Relaxed point defects in K3Na2Hf4Au3O12 (C2/m)

Each is one defect in a periodic cell, named by the atoms that it adds and removes. Nearby atoms may have rearranged, and its site needn't be the most stable one. Unless it was free, the lattice is the bulk crystal's, which may come from another functional.

Au in place of one O atom (Au10Hf12K9Na6O35, charge -4, atomic moments summing to 0.8 μB), loosely relaxed in r2SCAN:
72
Lattice="8.5739 4.9518 -0.0262 8.5739 -4.9518 -0.0262 -0.0265 0 -12.3416" pbc="T T T"
K 11.362 -0.021 -12.357
K 2.749 1.588 -12.304
O 7.64 -3.129 -10.62
O 4.791 -1.907 -10.631
O 7.387 0.049 -10.566
O 10.458 1.789 -10.551
O 7.651 3.129 -10.621
O 4.737 2.007 -10.46
O 13.034 -0.013 -10.427
O 1.547 0.083 -10.422
O 10.567 -1.9 -10.228
Hf 6.508 -1.537 -9.453
Hf 9.233 -3.271 -9.372
Hf 6.599 1.681 -9.439
Hf 12.26 1.776 -9.427
Hf 9.408 3.321 -9.409
Hf 12.359 -1.523 -9.282
Na 3.636 0.118 -9.183
Na 9.446 0.005 -8.991
Na 15.022 0.113 -8.839
O 5.741 0.079 -8.643
O 11.237 3.209 -8.598
O 8.177 -1.879 -8.484
O 8.326 1.93 -8.438
O 5.429 -2.902 -8.266
O 0.029 0.013 -8.299
O 11.786 0.172 -8.213
O 5.557 3.081 -8.234
Au 11.114 -3.005 -7.121
Au 9.295 -1.227 -6.331
Au 16.94 0.018 -6.273
Au 5.559 -2.909 -6.181
Au 6.812 -0.302 -6.224
Au 4.203 0.097 -6.226
Au 8.737 1.54 -6.196
Au 5.695 3.003 -6.182
Au 10.69 3.395 -6.19
Au 11.623 0.249 -6.116
O 16.767 0.026 -4.211
O 5.798 -2.994 -4.118
O 11.564 -3.013 -4.07
O 11.264 0.07 -4.059
O 5.826 3.041 -4.142
O 8.71 -1.911 -4.009
O 8.715 1.904 -3.97
O 11.59 3.086 -3.894
O 5.489 0.013 -3.811
Na 1.878 0.038 -3.506
Na 7.662 -0.001 -3.457
Na 13.385 0.023 -3.334
Hf 7.612 -3.252 -3.059
Hf 10.479 -1.659 -3.076
Hf 4.69 1.654 -3.01
Hf 10.499 1.696 -2.98
Hf 7.602 3.297 -3.032
Hf 4.735 -1.597 -2.931
O 15.438 0.011 -2.008
O 9.405 -3.125 -1.891
O 9.755 -0.001 -1.938
O 6.51 1.963 -1.874
O 9.37 3.158 -1.873
O 6.549 -1.918 -1.838
O 12.244 -1.82 -1.844
O 3.923 0.055 -1.822
O 12.252 1.835 -1.755
K 8.549 -1.499 -0.084
K 14.24 -1.461 -0.054
K 17.116 0.013 -0.114
K 5.696 0.057 -0.073
K 14.262 1.437 -0.07
K 8.544 1.517 -0.086
K 2.752 -1.456 -0.012

Au in place of one Hf atom (Au10Hf11K9Na6O36, charge -3), loosely relaxed in r2SCAN:
72
Lattice="8.5739 4.9518 -0.0262 8.5739 -4.9518 -0.0262 -0.0265 0 -12.3416" pbc="T T T"
K 8.52 -4.921 -12.322
K 2.869 -1.499 -12.305
K 8.573 1.493 -12.302
K 14.255 -1.48 -12.246
K 11.31 -0.102 -12.199
K 2.969 1.519 -12.179
O 10.165 -1.961 -10.648
O 13.199 0.345 -10.577
O 5.146 1.536 -10.628
O 10.584 1.911 -10.464
O 7.762 3.065 -10.454
O 7.6 -3.145 -10.415
O 4.883 -1.753 -10.423
O 7.476 -0.076 -10.382
O 1.616 -0.019 -10.404
Au 12.355 -1.647 -9.611
Hf 9.489 -3.303 -9.334
Hf 6.647 -1.653 -9.339
Hf 6.655 1.636 -9.329
Hf 12.362 1.67 -9.333
Hf 9.505 3.301 -9.285
Na 9.586 -0.104 -9.096
Na 15.092 -0.018 -9.127
Na 3.841 0.125 -9.101
O 8.546 1.78 -8.26
O 11.309 3.247 -8.277
O 5.561 -3.042 -8.208
O 8.4 -1.895 -8.212
O 0.102 -0.055 -8.235
O 5.993 -0.014 -8.196
O 11.08 -3.28 -8.143
O 11.591 0.327 -8.104
O 5.851 3.001 -8.131
Au 17.062 -0.03 -6.263
Au 5.674 -3.159 -6.197
Au 11.353 -3.21 -6.178
Au 8.555 -1.796 -6.197
Au 5.716 0.007 -6.191
Au 11.399 0.111 -6.151
Au 8.622 1.754 -6.22
Au 5.798 3.125 -6.156
Au 11.412 3.25 -6.242
O 5.811 -3.11 -4.152
O 16.869 -0.018 -4.203
O 11.526 3.087 -4.175
O 11.566 -3.058 -4.129
O 8.711 -1.86 -4.148
O 5.434 0.025 -4.15
O 11.166 -0.012 -4.109
O 8.697 1.879 -4.146
O 5.821 3.093 -4.091
Na 1.892 0.014 -3.406
Na 7.612 0 -3.426
Na 13.325 -0.004 -3.379
Hf 7.616 -3.308 -3.121
Hf 4.742 -1.644 -3.111
Hf 10.469 1.648 -3.063
Hf 7.61 3.297 -3.055
Hf 10.478 -1.656 -3.041
Hf 4.752 1.663 -3.028
O 9.377 -3.101 -1.992
O 6.541 -1.86 -2.048
O 4.067 -0.013 -1.977
O 9.756 0.001 -1.969
O 15.491 0.014 -2.022
O 12.246 1.899 -1.992
O 12.241 -1.885 -1.932
O 6.539 1.884 -1.933
O 9.385 3.07 -1.947
K 8.458 -1.584 -0.059
K 5.84 -0.08 -0.065
K 14.284 1.616 -0.084

Au in place of one Hf atom (Au10Hf11K9Na6O36, charge -1), loosely relaxed in r2SCAN:
72
Lattice="8.5739 4.9518 -0.0262 8.5739 -4.9518 -0.0262 -0.0265 0 -12.3416" pbc="T T T"
K 8.565 -4.911 -12.361
K 14.306 -1.526 -12.282
K 11.349 -0.138 -12.258
K 5.627 0.036 -12.31
K 2.88 1.548 -12.257
K 8.577 1.463 -12.326
O 10.092 -1.945 -10.735
O 10.632 1.891 -10.459
O 7.587 -3.166 -10.385
O 4.857 -1.858 -10.442
O 1.656 -0.008 -10.388
O 7.322 -0.024 -10.406
O 13.2 0.069 -10.387
O 7.788 3.051 -10.429
O 4.888 1.906 -10.315
Hf 9.465 -3.248 -9.429
Hf 6.645 -1.641 -9.311
Au 12.423 -1.524 -9.317
Hf 12.375 1.71 -9.336
Hf 9.523 3.312 -9.299
Na 9.54 -0.083 -9.243
Hf 6.708 1.684 -9.211
Na 15.213 0.043 -9.036
Na 3.797 0.116 -9.012
O 11.303 -2.954 -8.338
O 8.417 -1.859 -8.257
O 11.612 0.038 -8.282
O 8.594 1.752 -8.267
O 5.538 -3.034 -8.202
O 0.281 -0.01 -8.195
O 5.962 -0.003 -8.194
O 11.328 3.128 -8.246
O 6.081 3.085 -8.022
Au 11.464 -3.041 -6.293
Au 5.669 -3.163 -6.184
Au 8.549 -1.792 -6.226
Au 5.682 0.003 -6.182
Au 11.406 -0.014 -6.245
Au 8.645 1.725 -6.215
Au 11.418 3.172 -6.211
Au 8.576 4.938 -6.207
Au 5.889 3.183 -6.068
O 5.804 -3.113 -4.152
O 11.57 -3.061 -4.219
O 8.681 -1.884 -4.183
O 5.418 0.001 -4.153
O 11.141 -0.009 -4.2
O 16.864 -0.032 -4.196
O 8.678 1.866 -4.156
O 11.524 3.068 -4.172
O 5.803 3.108 -4.045
Na 1.894 0.011 -3.425
Na 7.598 -0.016 -3.427
Na 13.295 -0.001 -3.364
Hf 7.6 -3.326 -3.118
Hf 4.734 -1.661 -3.084
Hf 10.463 -1.67 -3.101
Hf 10.457 1.627 -3.085
Hf 4.737 1.647 -3.047
Hf 7.607 3.283 -3.042
O 9.376 -3.094 -2.017
O 6.497 -1.901 -1.999
O 12.217 -1.905 -1.97
O 4.032 -0.019 -1.981
O 9.775 -0.026 -2.005
O 15.497 -0.002 -2.001
O 12.231 1.865 -1.99
O 6.52 1.853 -1.922
O 9.378 3.036 -1.947
K 8.355 -1.555 -0.128
K 14.228 1.506 -0.07
K 2.823 -1.517 -0.034

Au in place of one Hf atom (Au10Hf11K9Na6O36, charge -2, atomic moments summing to 1 μB), loosely relaxed in r2SCAN:
72
Lattice="8.5739 4.9518 -0.0262 8.5739 -4.9518 -0.0262 -0.0265 0 -12.3416" pbc="T T T"
K 14.237 1.512 -12.377
K 2.876 -1.474 -12.32
K 14.245 -1.517 -12.28
K 8.552 1.505 -12.324
K 11.34 -0.05 -12.223
K 2.996 1.544 -12.183
O 5.198 1.5 -10.698
O 10.311 -1.87 -10.538
O 10.596 1.94 -10.455
O 7.765 3.091 -10.45
O 7.668 -3.122 -10.426
O 4.912 -1.824 -10.436
O 7.504 -0.077 -10.367
O 1.616 0.023 -10.406
O 13.118 0.153 -10.417
Au 12.252 -1.611 -9.354
Hf 6.646 1.623 -9.386
Hf 9.473 -3.298 -9.335
Hf 6.653 -1.646 -9.324
Hf 12.348 1.697 -9.283
Hf 9.511 3.318 -9.292
Na 3.857 0.118 -9.175
Na 15.129 -0.02 -9.098
Na 9.533 -0.048 -9.045
O 5.641 3.023 -8.255
O 11.323 3.297 -8.281
O 11.215 -3.164 -8.237
O 5.578 -3.05 -8.207
O 8.409 -1.902 -8.203
O 0.166 -0.006 -8.215
O 5.985 -0.006 -8.22
O 8.49 1.86 -8.249
O 11.491 0.463 -8.036
Au 5.691 -3.16 -6.19
Au 11.414 -3.141 -6.226
Au 8.555 -1.814 -6.181
Au 5.709 -0.002 -6.206
Au 17.083 -0.017 -6.249
Au 8.589 1.789 -6.217
Au 5.703 3.113 -6.239
Au 11.419 3.271 -6.237
Au 11.345 0.151 -6.102
O 5.817 -3.116 -4.151
O 11.555 -3.065 -4.166
O 5.431 -0.009 -4.167
O 16.865 -0.025 -4.207
O 8.701 1.859 -4.156
O 5.831 3.056 -4.169
O 11.53 3.067 -4.175
O 8.704 -1.882 -4.139
O 11.168 -0.028 -4.083
Na 1.892 0.001 -3.409
Na 7.61 -0.014 -3.438
Na 13.333 -0.03 -3.405
Hf 7.609 -3.326 -3.099
Hf 4.739 -1.667 -3.099
Hf 4.75 1.643 -3.063
Hf 10.465 1.638 -3.054
Hf 7.602 3.279 -3.085
Hf 10.475 -1.674 -3.036
O 9.379 -3.118 -1.978
O 6.526 -1.916 -2.006
O 12.247 -1.905 -1.952
O 4.07 -0.017 -1.991
O 9.754 -0.015 -1.954
O 15.477 -0.019 -2.03
O 6.527 1.873 -1.972
O 12.236 1.89 -1.972
O 9.372 3.058 -1.958
K 5.882 -0.134 -0.111
K 8.541 -1.585 -0.031
K 8.573 4.949 -0.026

One K vacancy (Au24Hf32K23Na16O96, charge -1), relaxed in r2SCAN:
191
Lattice="11.4319 9.9036 -0.035 -11.4319 9.9036 0.035 0.0265 9.9036 12.3416" pbc="T T T"
K 0.001 3.347 0.001
K -2.858 4.935 0.018
K 0.001 6.441 0.002
K 5.749 6.481 -0.009
K 2.879 8.389 -0.007
K 8.788 8.438 0.04
K 0.001 9.903 0.001
K -2.878 11.418 0.009
K 2.879 11.417 -0.005
K 8.787 11.37 0.04
K 5.748 13.326 -0.011
K 0.001 13.366 0
K -2.858 14.873 0.019
K 0.001 16.459 0.001
K -5.8 9.904 0.055
O 2.042 6.832 1.927
O -0.82 8.028 1.935
O 4.904 8.026 1.926
O -0.82 11.779 1.935
O 4.904 11.78 1.925
O 2.042 12.974 1.928
O 7.765 12.972 1.927
O 2.032 16.733 1.929
O -1.206 4.956 1.988
O -3.683 6.833 1.955
O -6.542 8.026 1.966
O -4.074 9.903 1.979
O 1.661 9.903 1.959
O 7.394 9.903 1.958
O -6.542 11.78 1.966
O 10.594 11.817 1.968
O -9.4 12.976 1.964
O -3.683 12.974 1.955
O -6.915 14.855 1.987
O -1.206 14.851 1.988
O 4.517 14.854 1.952
O -3.667 16.739 1.962
O -0.838 17.893 2.003
O 1.638 19.806 1.977
Hf 3.817 6.602 3.036
Hf 0.956 8.25 3.044
Hf 6.68 8.252 3.031
Hf 0.957 11.556 3.044
Hf 6.68 11.554 3.031
Hf 3.817 13.204 3.036
Hf 3.798 16.516 3.034
Hf 0.935 18.169 3.027
Hf -1.905 6.612 3.06
Hf -4.767 8.251 3.073
Hf -10.497 11.54 3.062
Hf -4.768 11.555 3.073
Hf -7.634 13.193 3.069
Hf -1.905 13.195 3.059
Hf 9.533 13.211 3.064
Hf -1.899 16.499 3.1
Na 0.955 4.945 3.361
Na -7.636 9.899 3.385
Na -1.905 9.905 3.373
Na 3.821 9.901 3.355
Na -4.769 14.849 3.391
Na 0.955 14.858 3.365
Na 6.664 14.858 3.353
Na -1.9 19.806 3.352
O -0.122 6.825 4.123
O -2.986 8.039 4.146
O 2.734 8.032 4.115
O 0.274 9.903 4.135
O 5.991 9.903 4.126
O -2.987 11.769 4.146
O 2.734 11.773 4.115
O 8.443 11.774 4.125
O -0.123 12.979 4.124
O 5.591 12.982 4.116
O 3.131 14.852 4.125
O 8.836 14.88 4.129
O 5.581 16.729 4.118
O 2.719 17.93 4.122
O 0.26 19.807 4.149
O -5.454 9.903 4.161
O -8.712 11.777 4.157
O -5.852 12.979 4.153
O -2.596 14.83 4.164
O -8.302 14.857 4.16
O -5.841 16.728 4.151
O -0.116 16.716 4.158
O -2.989 17.936 4.16
O -0.116 22.897 4.158
Au 0.01 6.746 6.158
Au -2.841 8.106 6.185
Au 2.874 8.104 6.15
Au -5.701 9.903 6.189
Au 0.021 9.902 6.166
Au -2.841 11.703 6.185
Au 2.875 11.703 6.15
Au -5.703 13.053 6.189
Au 0.01 13.06 6.158
Au 5.73 13.054 6.154
Au -8.554 14.846 6.187
Au -2.85 14.846 6.191
Au 2.879 14.864 6.152
Au 8.583 14.865 6.156
Au -5.703 16.657 6.189
Au 0.018 16.65 6.186
Au 5.731 16.658 6.154
Au -2.847 18.008 6.193
Au 2.869 18.008 6.158
Au -5.701 19.807 6.189
Au 0.006 19.808 6.177
Au -2.846 21.607 6.193
Au 2.87 21.605 6.158
Au 0.018 22.964 6.185
O 0.144 6.814 8.186
O -0.232 9.904 8.193
O -2.691 11.78 8.221
O 3.017 11.774 8.183
O -5.554 12.981 8.225
O 0.144 12.995 8.186
O 5.869 12.983 8.192
O -8.808 14.83 8.214
O -3.102 14.858 8.218
O 2.624 14.881 8.179
O 8.33 14.854 8.184
O -5.563 16.729 8.227
O 0.151 16.731 8.22
O 5.879 16.731 8.19
O -8.415 17.937 8.218
O -2.706 17.938 8.228
O 3.015 17.941 8.197
O 8.74 17.934 8.187
O -5.963 19.807 8.217
O -0.247 19.807 8.208
O 5.482 19.807 8.183
O -2.706 21.679 8.228
O 3.014 21.671 8.198
O 0.15 22.885 8.22
Na 1.928 9.905 8.992
Na -6.637 14.853 8.99
Na -0.927 14.853 8.98
Na 4.797 14.862 8.953
Na -3.793 19.81 8.988
Na 1.933 19.805 8.969
Na 7.664 19.812 8.959
Na -0.927 24.766 8.983
Hf 1.927 13.212 9.244
Hf -0.907 11.541 9.316
Hf -3.77 13.195 9.309
Hf -9.505 16.5 9.279
Hf -3.789 16.507 9.307
Hf 1.933 16.515 9.284
Hf 7.662 16.518 9.274
Hf -6.653 18.156 9.312
Hf -0.929 18.155 9.3
Hf 4.796 18.155 9.27
Hf 10.524 18.171 9.282
Hf -6.652 21.459 9.312
Hf -0.929 21.46 9.3
Hf 4.795 21.46 9.27
Hf -3.789 23.109 9.307
Hf 1.933 23.099 9.283
O 0.866 11.818 10.34
O -1.61 9.905 10.366
O -2.004 12.978 10.414
O 3.695 12.972 10.381
O -4.489 14.857 10.391
O 1.234 14.859 10.355
O 6.943 14.856 10.356
O -7.737 16.739 10.416
O -2.014 16.736 10.416
O 3.711 16.736 10.389
O 9.428 16.735 10.38
O -10.566 17.893 10.375
O -4.877 17.93 10.418
O 0.848 17.931 10.408
O 6.57 17.931 10.377
O -7.366 19.808 10.385
O -1.633 19.808 10.384
O 4.102 19.807 10.364
O -4.876 21.685 10.418
O 0.848 21.682 10.408
O 6.57 21.685 10.377
O -2.014 22.878 10.416
O 3.71 22.878 10.389
O 1.234 24.755 10.355
K 2.886 14.838 12.324
K -8.76 18.341 12.302
K -2.851 18.293 12.349
K 5.828 19.806 12.289
K -8.759 21.273 12.304
K 2.885 24.776 12.325
K -5.72 16.385 12.354
K -5.721 23.23 12.353
